Relaxed surfaces of WB2 (R-3m)

Miller indices refer to the conventional cell with roughly a = 3.0 Å, c = 44.1 Å. A slab's termination, or an adsorbate's site, needn't be the most stable one. Unless it was free, the lattice is the bulk crystal's, which may come from another functional.

A (10-14) slab (32 B and 16 W atoms), relaxed in r2SCAN:
48
Lattice="2.9645 0 0 0 15.1221 0 0 0 24.9513" pbc="T T F"
B 0 11.373 7.554
W 1.482 13.028 7.938
B 1.482 10.804 8.113
W 0 9.132 8.15
B 0 14.735 8.158
B 1.482 0.07 8.728
B 0 6.897 8.717
B 1.482 7.639 8.965
B 0 3.733 9.294
W 1.482 5.446 9.617
W 0 1.512 9.664
B 1.482 11.882 9.876
B 1.482 3.239 9.992
W 0 13.572 10.329
W 1.482 9.635 10.402
B 1.482 0.167 10.752
B 0 11.406 10.828
B 1.482 7.42 10.944
B 0 0.373 11.617
B 1.482 4.291 11.622
B 0 8.247 11.569
W 1.482 2.121 12.117
W 0 6.057 12.104
B 0 12.412 12.362
B 0 3.872 12.59
W 0 10.227 12.847
W 1.482 14.163 12.834
B 0 0.79 13.334
B 1.482 11.993 13.329
B 0 8.038 13.382
B 1.482 8.865 14.007
B 0 4.878 14.123
B 1.482 0.995 14.199
W 1.482 6.649 14.549
W 0 2.713 14.623
B 1.482 13.045 14.96
B 1.482 4.403 15.075
W 1.482 10.838 15.334
W 0 14.772 15.287
B 0 12.552 15.658
B 1.482 8.646 15.986
B 1.482 1.092 16.223
B 0 9.388 16.234
B 0 1.549 16.793
B 1.482 5.48 16.838
W 0 7.152 16.801
W 1.482 3.257 17.014
B 0 4.911 17.397

A (10-14) slab with H2O added as an adsorbate (96 B, 2 H, 1 O and 48 W atoms), relaxed in r2SCAN with the first 72 atoms held:
147
Lattice="8.8934 0 0 0 15.1221 0 0 0 24.9513" pbc="T T F"
B 0 11.373 6.304
B 2.964 11.373 6.304
B 5.929 11.373 6.304
W 1.482 13.028 6.688
W 4.447 13.028 6.688
W 7.411 13.028 6.688
W 0 9.132 6.9
W 2.964 9.132 6.9
W 5.929 9.132 6.9
B 1.482 10.804 6.863
B 4.447 10.804 6.863
B 7.411 10.804 6.863
B 0 14.735 6.908
B 2.964 14.735 6.908
B 5.929 14.735 6.908
B 1.482 0.07 7.478
B 4.447 0.07 7.478
B 7.411 0.07 7.478
B 0 6.897 7.467
B 2.964 6.897 7.467
B 5.929 6.897 7.467
B 1.482 7.639 7.715
B 4.447 7.639 7.715
B 7.411 7.639 7.715
B 0 3.733 8.044
B 2.964 3.733 8.044
B 5.929 3.733 8.044
W 0 1.512 8.414
W 2.964 1.512 8.414
W 5.929 1.512 8.414
W 1.482 5.446 8.367
W 4.447 5.446 8.367
W 7.411 5.446 8.367
B 1.482 11.882 8.626
B 4.447 11.882 8.626
B 7.411 11.882 8.626
B 1.482 3.239 8.742
B 4.447 3.239 8.742
B 7.411 3.239 8.742
W 0 13.572 9.079
W 2.964 13.572 9.079
W 5.929 13.572 9.079
W 1.482 9.635 9.152
W 4.447 9.635 9.152
W 7.411 9.635 9.152
B 1.482 0.167 9.502
B 4.447 0.167 9.502
B 7.411 0.167 9.502
B 0 11.406 9.578
B 2.964 11.406 9.578
B 5.929 11.406 9.578
B 1.482 7.42 9.694
B 4.447 7.42 9.694
B 7.411 7.42 9.694
B 0 8.247 10.319
B 2.964 8.247 10.319
B 5.929 8.247 10.319
B 0 0.373 10.367
B 2.964 0.373 10.367
B 5.929 0.373 10.367
B 1.482 4.291 10.372
B 4.447 4.291 10.372
B 7.411 4.291 10.372
W 1.482 2.121 10.867
W 4.447 2.121 10.867
W 7.411 2.121 10.867
W 0 6.057 10.854
W 2.964 6.057 10.854
W 5.929 6.057 10.854
B 0 12.412 11.112
B 2.964 12.412 11.112
B 5.929 12.412 11.112
B 0 3.872 11.342
B 2.964 3.871 11.34
B 5.929 3.871 11.34
W 0 10.226 11.598
W 2.964 10.226 11.598
W 5.929 10.226 11.598
W 1.482 14.164 11.586
W 4.447 14.163 11.585
W 7.411 14.164 11.586
B 0 0.789 12.086
B 2.964 0.789 12.085
B 5.929 0.789 12.085
B 0 8.036 12.137
B 2.964 8.036 12.132
B 5.929 8.036 12.132
B 1.482 11.992 12.08
B 4.447 11.992 12.08
B 7.411 11.992 12.08
B 1.483 8.863 12.759
B 4.447 8.864 12.757
B 7.411 8.862 12.759
B 1.482 0.995 12.949
B 4.447 0.996 12.948
B 7.411 0.995 12.949
B 0 4.881 12.876
B 2.965 4.876 12.871
B 5.929 4.876 12.871
W 1.479 6.649 13.305
W 4.446 6.643 13.288
W 7.414 6.649 13.305
W 0 2.712 13.368
W 2.962 2.713 13.372
W 5.931 2.713 13.372
B 1.482 13.044 13.71
B 4.447 13.045 13.708
B 7.412 13.044 13.71
B 1.482 4.405 13.826
B 4.447 4.402 13.825
B 7.411 4.405 13.826
W 0 14.77 14.04
W 2.964 14.77 14.038
W 5.93 14.769 14.038
W 1.48 10.837 14.083
W 4.447 10.839 14.087
W 7.413 10.837 14.083
B 0 12.55 14.412
B 2.964 12.552 14.412
B 5.929 12.552 14.412
B 1.479 8.639 14.744
B 4.447 8.644 14.731
B 7.415 8.64 14.745
B 4.447 1.106 14.946
B 1.483 1.084 14.982
B 7.41 1.084 14.982
B 0 9.389 14.986
B 2.964 9.386 14.974
B 5.93 9.386 14.974
B 2.967 1.55 15.544
B 5.927 1.55 15.544
B 0 1.551 15.545
W 2.976 7.146 15.546
W 5.918 7.146 15.546
B 1.481 5.48 15.558
B 4.447 5.472 15.564
B 7.413 5.48 15.556
W 0 7.161 15.6
W 1.483 3.257 15.761
W 4.447 3.259 15.766
W 7.41 3.257 15.761
B 0 4.898 16.125
B 2.963 4.919 16.156
B 5.931 4.919 16.156
O 0.007 7.542 17.903
H 0.766 7.063 18.256
H 8.122 7.098 18.261

A (10-14) slab with NH3 added as an adsorbate (96 B, 3 H, 1 N and 48 W atoms), relaxed in r2SCAN with the first 72 atoms held:
148
Lattice="8.8934 0 0 0 15.1221 0 0 0 24.9513" pbc="T T F"
B 0 11.373 6.304
B 2.964 11.373 6.304
B 5.929 11.373 6.304
W 1.482 13.028 6.688
W 4.447 13.028 6.688
W 7.411 13.028 6.688
W 0 9.132 6.9
W 2.964 9.132 6.9
W 5.929 9.132 6.9
B 1.482 10.804 6.863
B 4.447 10.804 6.863
B 7.411 10.804 6.863
B 0 14.735 6.908
B 2.964 14.735 6.908
B 5.929 14.735 6.908
B 1.482 0.07 7.478
B 4.447 0.07 7.478
B 7.411 0.07 7.478
B 0 6.897 7.467
B 2.964 6.897 7.467
B 5.929 6.897 7.467
B 1.482 7.639 7.715
B 4.447 7.639 7.715
B 7.411 7.639 7.715
B 0 3.733 8.044
B 2.964 3.733 8.044
B 5.929 3.733 8.044
W 0 1.512 8.414
W 2.964 1.512 8.414
W 5.929 1.512 8.414
W 1.482 5.446 8.367
W 4.447 5.446 8.367
W 7.411 5.446 8.367
B 1.482 11.882 8.626
B 4.447 11.882 8.626
B 7.411 11.882 8.626
B 1.482 3.239 8.742
B 4.447 3.239 8.742
B 7.411 3.239 8.742
W 0 13.572 9.079
W 2.964 13.572 9.079
W 5.929 13.572 9.079
W 1.482 9.635 9.152
W 4.447 9.635 9.152
W 7.411 9.635 9.152
B 1.482 0.167 9.502
B 4.447 0.167 9.502
B 7.411 0.167 9.502
B 0 11.406 9.578
B 2.964 11.406 9.578
B 5.929 11.406 9.578
B 1.482 7.42 9.694
B 4.447 7.42 9.694
B 7.411 7.42 9.694
B 0 8.247 10.319
B 2.964 8.247 10.319
B 5.929 8.247 10.319
B 0 0.373 10.367
B 2.964 0.373 10.367
B 5.929 0.373 10.367
B 1.482 4.291 10.372
B 4.447 4.291 10.372
B 7.411 4.291 10.372
W 1.482 2.121 10.867
W 4.447 2.121 10.867
W 7.411 2.121 10.867
W 0 6.057 10.854
W 2.964 6.057 10.854
W 5.929 6.057 10.854
B 0 12.412 11.112
B 2.964 12.412 11.112
B 5.929 12.412 11.112
B 0 3.871 11.343
B 2.965 3.871 11.341
B 5.929 3.871 11.341
W 0 10.227 11.596
W 2.964 10.227 11.599
W 5.929 10.227 11.599
W 1.482 14.163 11.584
W 4.447 14.166 11.591
W 7.412 14.163 11.584
B 0 0.785 12.084
B 2.968 0.787 12.086
B 5.926 0.787 12.087
B 0 8.034 12.137
B 2.965 8.037 12.129
B 5.928 8.037 12.129
B 1.483 11.991 12.08
B 4.447 11.995 12.085
B 7.41 11.991 12.081
B 1.483 8.86 12.761
B 4.446 8.865 12.755
B 7.411 8.86 12.76
B 1.486 0.989 12.946
B 4.447 1.008 12.942
B 7.408 0.989 12.946
B 0 4.881 12.882
B 2.966 4.875 12.869
B 5.928 4.876 12.87
W 1.482 6.647 13.3
W 4.446 6.644 13.281
W 7.411 6.648 13.299
W 0 2.709 13.372
W 2.966 2.711 13.373
W 5.928 2.711 13.373
B 1.49 13.05 13.716
B 4.447 13.039 13.71
B 7.404 13.05 13.716
B 1.482 4.407 13.828
B 4.447 4.397 13.825
B 7.412 4.407 13.828
W 0 14.769 14.038
W 2.983 14.78 14.05
W 1.483 10.836 14.086
W 4.446 10.832 14.091
W 7.411 10.836 14.085
W 5.911 14.78 14.052
B 0 12.549 14.403
B 2.969 12.549 14.416
B 5.925 12.548 14.415
B 1.485 8.63 14.727
B 4.446 8.643 14.731
B 7.41 8.631 14.729
B 7.415 1.144 14.894
B 1.48 1.151 14.881
B 0.001 9.38 14.954
B 2.963 9.383 14.997
B 5.93 9.382 14.995
B 4.446 0.879 15.314
B 0.002 1.548 15.536
B 2.964 1.539 15.542
B 5.928 1.539 15.541
B 4.447 5.454 15.538
W 2.979 7.142 15.538
W 5.916 7.142 15.538
B 1.478 5.487 15.583
B 7.417 5.487 15.583
W 0.002 7.168 15.622
W 4.447 3.231 15.767
W 1.48 3.263 15.761
W 7.414 3.262 15.761
B 2.969 4.901 16.139
B 5.926 4.901 16.138
B 0 4.915 16.163
N 0.023 7.98 17.775
H 0.815 8.595 17.927
H 8.078 8.512 17.979
H 0.082 7.226 18.449

A (10-14) slab with NH3 added as an adsorbate (96 B, 3 H, 1 N and 48 W atoms), relaxed in r2SCAN with the first 72 atoms held:
148
Lattice="8.8934 0 0 0 15.1221 0 0 0 24.9513" pbc="T T F"
B 0 11.373 6.304
B 2.964 11.373 6.304
B 5.929 11.373 6.304
W 1.482 13.028 6.688
W 4.447 13.028 6.688
W 7.411 13.028 6.688
W 0 9.132 6.9
W 2.964 9.132 6.9
W 5.929 9.132 6.9
B 1.482 10.804 6.863
B 4.447 10.804 6.863
B 7.411 10.804 6.863
B 0 14.735 6.908
B 2.964 14.735 6.908
B 5.929 14.735 6.908
B 1.482 0.07 7.478
B 4.447 0.07 7.478
B 7.411 0.07 7.478
B 0 6.897 7.467
B 2.964 6.897 7.467
B 5.929 6.897 7.467
B 1.482 7.639 7.715
B 4.447 7.639 7.715
B 7.411 7.639 7.715
B 0 3.733 8.044
B 2.964 3.733 8.044
B 5.929 3.733 8.044
W 0 1.512 8.414
W 2.964 1.512 8.414
W 5.929 1.512 8.414
W 1.482 5.446 8.367
W 4.447 5.446 8.367
W 7.411 5.446 8.367
B 1.482 11.882 8.626
B 4.447 11.882 8.626
B 7.411 11.882 8.626
B 1.482 3.239 8.742
B 4.447 3.239 8.742
B 7.411 3.239 8.742
W 0 13.572 9.079
W 2.964 13.572 9.079
W 5.929 13.572 9.079
W 1.482 9.635 9.152
W 4.447 9.635 9.152
W 7.411 9.635 9.152
B 1.482 0.167 9.502
B 4.447 0.167 9.502
B 7.411 0.167 9.502
B 0 11.406 9.578
B 2.964 11.406 9.578
B 5.929 11.406 9.578
B 1.482 7.42 9.694
B 4.447 7.42 9.694
B 7.411 7.42 9.694
B 0 8.247 10.319
B 2.964 8.247 10.319
B 5.929 8.247 10.319
B 0 0.373 10.367
B 2.964 0.373 10.367
B 5.929 0.373 10.367
B 1.482 4.291 10.372
B 4.447 4.291 10.372
B 7.411 4.291 10.372
W 1.482 2.121 10.867
W 4.447 2.121 10.867
W 7.411 2.121 10.867
W 0 6.057 10.854
W 2.964 6.057 10.854
W 5.929 6.057 10.854
B 0 12.412 11.112
B 2.964 12.412 11.112
B 5.929 12.412 11.112
B 0 3.872 11.341
B 2.964 3.873 11.345
B 5.929 3.873 11.345
W 0 10.227 11.599
W 2.967 10.225 11.597
W 5.927 10.225 11.597
W 1.483 14.164 11.585
W 4.447 14.16 11.582
W 7.41 14.164 11.585
B 0 0.786 12.086
B 2.963 0.787 12.086
B 5.931 0.787 12.086
B 0 8.036 12.124
B 2.968 8.036 12.136
B 5.925 8.036 12.136
B 1.483 11.993 12.08
B 4.447 11.99 12.08
B 7.411 11.993 12.08
B 1.485 8.864 12.751
B 4.447 8.867 12.76
B 7.409 8.864 12.751
B 1.481 0.993 12.948
B 4.447 0.989 12.944
B 7.413 0.993 12.947
B 0 4.875 12.862
B 2.965 4.877 12.879
B 5.928 4.877 12.879
W 1.478 6.646 13.3
W 4.447 6.647 13.322
W 7.415 6.646 13.3
W 0 2.714 13.365
W 2.957 2.71 13.379
W 5.936 2.71 13.379
B 1.48 13.042 13.703
B 4.447 13.045 13.71
B 7.413 13.042 13.703
B 1.477 4.415 13.844
B 4.447 4.396 13.832
B 7.417 4.415 13.845
W 0 14.768 14.041
W 2.963 14.767 14.039
W 5.931 14.767 14.039
W 1.486 10.838 14.085
W 4.447 10.835 14.09
W 7.408 10.838 14.085
B 0 12.55 14.411
B 2.963 12.552 14.408
B 5.93 12.553 14.408
B 1.488 8.651 14.729
B 7.406 8.651 14.728
B 4.447 8.644 14.752
B 4.447 1.125 14.916
B 1.486 1.038 15.031
B 7.408 1.037 15.033
B 0 9.393 14.971
B 2.965 9.386 14.994
B 5.929 9.387 14.995
B 0 1.545 15.541
B 2.971 1.538 15.539
B 5.923 1.538 15.54
B 1.464 5.449 15.523
B 7.428 5.448 15.524
W 0 7.163 15.484
W 2.966 7.156 15.574
W 5.927 7.156 15.575
W 1.505 3.235 15.741
W 7.389 3.234 15.741
B 4.447 5.488 15.653
W 4.446 3.266 15.769
B 2.948 4.911 16.167
B 5.945 4.911 16.168
B 0 4.954 16.361
N 8.889 5.22 17.979
H 8.019 5.686 18.248
H 0.791 5.804 18.245
H 0.061 4.348 18.502

A (10-14) slab (96 B and 48 W atoms), relaxed in r2SCAN with the first 72 atoms held:
144
Lattice="8.8934 0 0 0 15.1221 0 0 0 24.9513" pbc="T T F"
B 0 11.373 6.304
B 2.964 11.373 6.304
B 5.929 11.373 6.304
W 1.482 13.028 6.688
W 4.447 13.028 6.688
W 7.411 13.028 6.688
W 0 9.132 6.9
W 2.964 9.132 6.9
W 5.929 9.132 6.9
B 1.482 10.804 6.863
B 4.447 10.804 6.863
B 7.411 10.804 6.863
B 0 14.735 6.908
B 2.964 14.735 6.908
B 5.929 14.735 6.908
B 1.482 0.07 7.478
B 4.447 0.07 7.478
B 7.411 0.07 7.478
B 0 6.897 7.467
B 2.964 6.897 7.467
B 5.929 6.897 7.467
B 1.482 7.639 7.715
B 4.447 7.639 7.715
B 7.411 7.639 7.715
B 0 3.733 8.044
B 2.964 3.733 8.044
B 5.929 3.733 8.044
W 0 1.512 8.414
W 2.964 1.512 8.414
W 5.929 1.512 8.414
W 1.482 5.446 8.367
W 4.447 5.446 8.367
W 7.411 5.446 8.367
B 1.482 11.882 8.626
B 4.447 11.882 8.626
B 7.411 11.882 8.626
B 1.482 3.239 8.742
B 4.447 3.239 8.742
B 7.411 3.239 8.742
W 0 13.572 9.079
W 2.964 13.572 9.079
W 5.929 13.572 9.079
W 1.482 9.635 9.152
W 4.447 9.635 9.152
W 7.411 9.635 9.152
B 1.482 0.167 9.502
B 4.447 0.167 9.502
B 7.411 0.167 9.502
B 0 11.406 9.578
B 2.964 11.406 9.578
B 5.929 11.406 9.578
B 1.482 7.42 9.694
B 4.447 7.42 9.694
B 7.411 7.42 9.694
B 0 8.247 10.319
B 2.964 8.247 10.319
B 5.929 8.247 10.319
B 0 0.373 10.367
B 2.964 0.373 10.367
B 5.929 0.373 10.367
B 1.482 4.291 10.372
B 4.447 4.291 10.372
B 7.411 4.291 10.372
W 1.482 2.121 10.867
W 4.447 2.121 10.867
W 7.411 2.121 10.867
W 0 6.057 10.854
W 2.964 6.057 10.854
W 5.929 6.057 10.854
B 0 12.412 11.112
B 2.964 12.412 11.112
B 5.929 12.412 11.112
B 0 3.871 11.341
B 2.965 3.872 11.342
B 5.929 3.872 11.342
W 0 10.227 11.598
W 2.965 10.227 11.599
W 5.928 10.227 11.599
W 1.482 14.163 11.584
W 4.447 14.167 11.59
W 7.412 14.163 11.584
B 0 0.787 12.084
B 2.967 0.788 12.087
B 5.926 0.788 12.087
B 0 8.036 12.133
B 2.965 8.036 12.132
B 5.928 8.036 12.132
B 1.483 11.991 12.081
B 4.447 11.995 12.082
B 7.41 11.991 12.081
B 1.483 8.864 12.758
B 4.447 8.863 12.756
B 7.411 8.864 12.758
B 1.486 0.989 12.946
B 4.447 1.006 12.942
B 7.407 0.989 12.946
B 0 4.877 12.875
B 2.966 4.877 12.874
B 5.927 4.877 12.874
W 1.483 6.648 13.3
W 4.447 6.647 13.298
W 7.41 6.648 13.3
W 0 2.709 13.373
W 2.966 2.712 13.375
W 5.928 2.712 13.375
B 4.447 13.041 13.711
B 1.489 13.051 13.714
B 7.404 13.051 13.714
B 1.482 4.403 13.824
B 4.447 4.396 13.828
B 7.411 4.403 13.824
W 0 14.769 14.037
W 2.983 14.78 14.05
W 5.911 14.78 14.05
W 1.483 10.838 14.088
W 4.447 10.833 14.087
W 7.41 10.838 14.088
B 2.969 12.547 14.41
B 5.925 12.547 14.41
B 0 12.553 14.401
B 1.483 8.642 14.736
B 4.447 8.643 14.739
B 7.41 8.642 14.736
B 1.479 1.139 14.898
B 7.414 1.141 14.893
B 0 9.384 14.985
B 2.965 9.385 14.986
B 5.929 9.385 14.986
B 4.447 0.886 15.302
B 0 1.546 15.536
B 2.964 1.537 15.54
B 5.93 1.537 15.54
W 2.966 7.145 15.549
W 5.927 7.145 15.549
B 1.484 5.48 15.592
B 4.447 5.466 15.571
B 7.41 5.48 15.592
W 0 7.153 15.553
W 4.447 3.231 15.763
W 1.481 3.259 15.761
W 7.413 3.259 15.762
B 0 4.907 16.142
B 2.968 4.9 16.142
B 5.925 4.901 16.142

A (10-17) slab (32 B and 16 W atoms), relaxed in r2SCAN:
48
Lattice="2.9645 0 0 -1.4822 15.9011 0 0 0 23.6979" pbc="T T F"
B -0.057 6.902 7.592
W 1.425 8.621 7.738
B -0.057 10.361 7.699
B -0.057 14.727 8.148
B 1.425 10.907 8.209
W 2.908 0.538 8.346
B 1.425 6.426 8.25
B 1.425 2.399 8.385
W -0.057 4.728 8.411
W -0.057 12.522 8.875
B 1.425 14.31 8.929
B -0.057 2.603 9.324
B 1.425 3.581 9.787
B 1.425 7.826 9.798
W -0.057 9.593 10.004
B 1.425 11.365 10.163
B 1.425 15.574 10.414
W 1.425 5.678 10.637
W 1.425 1.463 10.674
B -0.057 7.514 10.807
B -0.057 11.696 10.995
W 1.425 13.496 11.231
B -0.057 15.302 11.461
B 1.425 3.618 11.587
B -0.057 4.542 12.052
B -0.057 8.759 12.179
W 1.425 10.565 12.408
B -0.057 12.365 12.645
B 1.425 0.646 12.832
W -0.057 2.482 13.002
W -0.057 6.698 12.965
B 1.425 8.487 13.226
B 1.425 12.696 13.477
W -0.057 14.469 13.636
B 2.908 0.334 13.841
B -0.057 4.579 13.852
B 1.425 5.557 14.316
B 1.425 9.751 14.711
W -0.057 11.54 14.765
W 1.425 3.432 15.228
B -0.057 5.761 15.254
W 1.425 7.623 15.293
B -0.057 1.734 15.389
B 1.425 13.154 15.43
B -0.057 9.334 15.491
B -0.057 13.7 15.94
W 1.425 15.44 15.902
B 1.425 1.258 16.047

A (10-17) slab with H2O added as an adsorbate (96 B, 2 H, 1 O and 48 W atoms), relaxed in r2SCAN with the first 72 atoms held:
147
Lattice="8.8934 0 0 -1.4822 15.9011 0 0 0 23.6979" pbc="T T F"
B -0.057 6.902 6.342
B 2.908 6.902 6.342
B 5.872 6.902 6.342
B -0.057 10.361 6.449
B 2.908 10.361 6.449
B 5.872 10.361 6.449
W 1.425 8.621 6.488
W 4.39 8.621 6.488
W 7.354 8.621 6.488
B -0.057 14.727 6.898
B 2.908 14.727 6.898
B 5.872 14.727 6.898
B 1.425 6.426 7
B 4.39 6.426 7
B 7.354 6.426 7
B 1.425 10.907 6.959
B 4.39 10.907 6.959
B 7.354 10.907 6.959
W 2.908 0.538 7.096
W 5.872 0.538 7.096
W 8.837 0.538 7.096
B 1.425 2.399 7.135
B 4.39 2.399 7.135
B 7.354 2.399 7.135
W -0.057 4.728 7.161
W 2.908 4.728 7.161
W 5.872 4.728 7.161
W -0.057 12.522 7.625
W 2.908 12.522 7.625
W 5.872 12.522 7.625
B 1.425 14.31 7.679
B 4.39 14.31 7.679
B 7.354 14.31 7.679
B -0.057 2.603 8.074
B 2.908 2.603 8.074
B 5.872 2.603 8.074
B 1.425 3.581 8.537
B 4.39 3.581 8.537
B 7.354 3.581 8.537
B 1.425 7.826 8.548
B 4.39 7.826 8.548
B 7.354 7.826 8.548
W -0.057 9.593 8.754
W 2.908 9.593 8.754
W 5.872 9.593 8.754
B 1.425 11.365 8.913
B 4.39 11.365 8.913
B 7.354 11.365 8.913
B 1.425 15.574 9.164
B 4.39 15.574 9.164
B 7.354 15.574 9.164
W 1.425 1.463 9.424
W 4.39 1.463 9.424
W 7.354 1.463 9.424
W 1.425 5.678 9.387
W 4.39 5.678 9.387
W 7.354 5.678 9.387
B -0.057 7.514 9.557
B 2.908 7.514 9.557
B 5.872 7.514 9.557
B -0.057 11.696 9.745
B 2.908 11.696 9.745
B 5.872 11.696 9.745
W 1.425 13.496 9.981
W 4.39 13.496 9.981
W 7.354 13.496 9.981
B -0.057 15.302 10.211
B 2.908 15.302 10.211
B 5.872 15.302 10.211
B 1.425 3.618 10.337
B 4.39 3.618 10.337
B 7.354 3.618 10.337
B -0.056 4.543 10.804
B 2.907 4.543 10.804
B 5.872 4.542 10.804
B -0.055 8.76 10.929
B 2.907 8.76 10.928
B 5.873 8.758 10.92
W 1.426 10.558 11.163
W 4.392 10.565 11.155
W 7.354 10.565 11.155
B -0.057 12.363 11.395
B 2.908 12.363 11.394
B 5.872 12.366 11.394
B 1.426 0.646 11.582
B 4.39 0.646 11.583
B 7.354 0.647 11.582
W -0.049 6.698 11.722
W 2.902 6.697 11.723
W 5.873 6.699 11.713
W -0.055 2.482 11.753
W 2.909 2.482 11.755
W 5.874 2.483 11.756
B 1.426 8.488 11.985
B 4.391 8.484 11.967
B 7.355 8.484 11.967
B 1.426 12.688 12.226
B 4.389 12.693 12.226
B 7.355 12.693 12.226
W -0.056 14.468 12.383
W 2.909 14.467 12.383
W 5.872 14.47 12.383
B 2.908 0.334 12.591
B 5.871 0.333 12.591
B 8.837 0.336 12.591
B -0.053 4.574 12.597
B 2.902 4.574 12.598
B 5.871 4.577 12.604
B 1.426 5.568 13.071
B 4.392 5.557 13.061
B 7.353 5.556 13.061
B 4.398 9.744 13.431
B 7.347 9.744 13.431
B 1.425 9.727 13.453
W -0.056 11.522 13.519
W 2.907 11.521 13.519
W 5.872 11.539 13.51
W 1.425 3.447 13.99
W 4.382 3.442 13.982
W 7.357 3.439 13.98
B -0.068 5.725 14.016
B 2.919 5.724 14.016
B 5.872 5.77 14
W 4.408 7.626 14.031
W 7.337 7.626 14.031
B -0.057 1.733 14.126
B 2.907 1.737 14.138
W 1.426 7.593 14.1
B 5.871 1.742 14.157
B 5.873 9.335 14.24
B -0.076 9.356 14.236
B 2.928 9.357 14.235
B 7.356 13.15 14.179
B 1.425 13.153 14.167
B 4.388 13.15 14.177
W 7.355 15.439 14.65
B -0.056 13.699 14.688
B 2.906 13.7 14.686
B 5.872 13.697 14.685
W 1.424 15.438 14.65
W 4.389 15.439 14.651
B 1.424 1.252 14.791
B 4.388 1.253 14.796
B 7.357 1.255 14.794
O 1.429 7.701 16.391
H 0.654 8.232 16.626
H 2.202 8.236 16.623

A (10-17) slab with NH3 added as an adsorbate (96 B, 3 H, 1 N and 48 W atoms), relaxed in r2SCAN with the first 72 atoms held:
148
Lattice="8.8934 0 0 -1.4822 15.9011 0 0 0 23.6979" pbc="T T F"
B -0.057 6.902 6.342
B 2.908 6.902 6.342
B 5.872 6.902 6.342
B -0.057 10.361 6.449
B 2.908 10.361 6.449
B 5.872 10.361 6.449
W 1.425 8.621 6.488
W 4.39 8.621 6.488
W 7.354 8.621 6.488
B -0.057 14.727 6.898
B 2.908 14.727 6.898
B 5.872 14.727 6.898
B 1.425 6.426 7
B 4.39 6.426 7
B 7.354 6.426 7
B 1.425 10.907 6.959
B 4.39 10.907 6.959
B 7.354 10.907 6.959
W 2.908 0.538 7.096
W 5.872 0.538 7.096
W 8.837 0.538 7.096
B 1.425 2.399 7.135
B 4.39 2.399 7.135
B 7.354 2.399 7.135
W -0.057 4.728 7.161
W 2.908 4.728 7.161
W 5.872 4.728 7.161
W -0.057 12.522 7.625
W 2.908 12.522 7.625
W 5.872 12.522 7.625
B 1.425 14.31 7.679
B 4.39 14.31 7.679
B 7.354 14.31 7.679
B -0.057 2.603 8.074
B 2.908 2.603 8.074
B 5.872 2.603 8.074
B 1.425 3.581 8.537
B 4.39 3.581 8.537
B 7.354 3.581 8.537
B 1.425 7.826 8.548
B 4.39 7.826 8.548
B 7.354 7.826 8.548
W -0.057 9.593 8.754
W 2.908 9.593 8.754
W 5.872 9.593 8.754
B 1.425 11.365 8.913
B 4.39 11.365 8.913
B 7.354 11.365 8.913
B 1.425 15.574 9.164
B 4.39 15.574 9.164
B 7.354 15.574 9.164
W 1.425 1.463 9.424
W 4.39 1.463 9.424
W 7.354 1.463 9.424
W 1.425 5.678 9.387
W 4.39 5.678 9.387
W 7.354 5.678 9.387
B -0.057 7.514 9.557
B 2.908 7.514 9.557
B 5.872 7.514 9.557
B -0.057 11.696 9.745
B 2.908 11.696 9.745
B 5.872 11.696 9.745
W 1.425 13.496 9.981
W 4.39 13.496 9.981
W 7.354 13.496 9.981
B -0.057 15.302 10.211
B 2.908 15.302 10.211
B 5.872 15.302 10.211
B 1.425 3.618 10.337
B 4.39 3.618 10.337
B 7.354 3.618 10.337
B -0.058 4.541 10.803
B 2.909 4.541 10.803
B 5.872 4.542 10.802
B -0.056 8.76 10.928
B 2.907 8.76 10.928
B 5.872 8.761 10.928
W 1.425 10.562 11.156
W 4.391 10.57 11.164
W 7.356 10.564 11.155
B -0.056 12.363 11.392
B 2.911 12.364 11.398
B 5.869 12.365 11.397
B 1.426 0.647 11.577
B 4.394 0.645 11.579
B 7.351 0.646 11.579
W -0.057 6.696 11.717
W 2.91 6.695 11.717
W 5.872 6.695 11.714
W -0.056 2.48 11.753
W 2.909 2.478 11.752
W 5.873 2.476 11.752
B 1.427 8.484 11.975
B 4.391 8.489 11.977
B 7.353 8.486 11.976
B 1.429 12.689 12.222
B 4.391 12.711 12.221
B 7.351 12.689 12.222
W -0.056 14.463 12.379
W 2.903 14.471 12.391
W 5.879 14.472 12.391
B 5.873 0.339 12.608
B 2.906 0.351 12.59
B 8.839 0.351 12.589
B -0.05 4.567 12.602
B 2.9 4.566 12.601
B 5.872 4.58 12.604
B 1.425 5.564 13.042
B 4.391 5.549 13.061
B 7.353 5.553 13.062
B 4.391 9.748 13.46
B 1.433 9.755 13.453
B 7.346 9.756 13.457
W -0.057 11.533 13.514
W 2.927 11.549 13.524
W 5.853 11.55 13.523
W 4.396 3.426 13.979
W 7.348 3.429 13.979
W 1.426 3.52 14.048
B -0.062 5.737 14.022
B 2.912 5.741 14.017
B 5.87 5.777 14.002
W 1.428 7.63 14.049
W 4.385 7.615 14.043
W 7.358 7.621 14.042
B -0.068 1.731 14.076
B 2.921 1.731 14.08
B 5.872 1.716 14.119
B 1.422 13.193 14.097
B 7.358 13.195 14.094
B -0.056 9.338 14.232
B 2.911 9.332 14.244
B 5.869 9.327 14.245
B 4.39 13.013 14.529
W 1.431 15.447 14.647
W 7.35 15.448 14.647
B 1.426 1.197 14.669
B -0.057 13.702 14.685
B 2.907 13.69 14.687
B 5.874 13.689 14.687
W 4.391 15.419 14.665
B 4.386 1.275 14.827
B 7.36 1.277 14.824
N 1.416 3.541 16.309
H 1.425 4.499 16.645
H 0.587 3.084 16.678
H 2.234 3.069 16.683
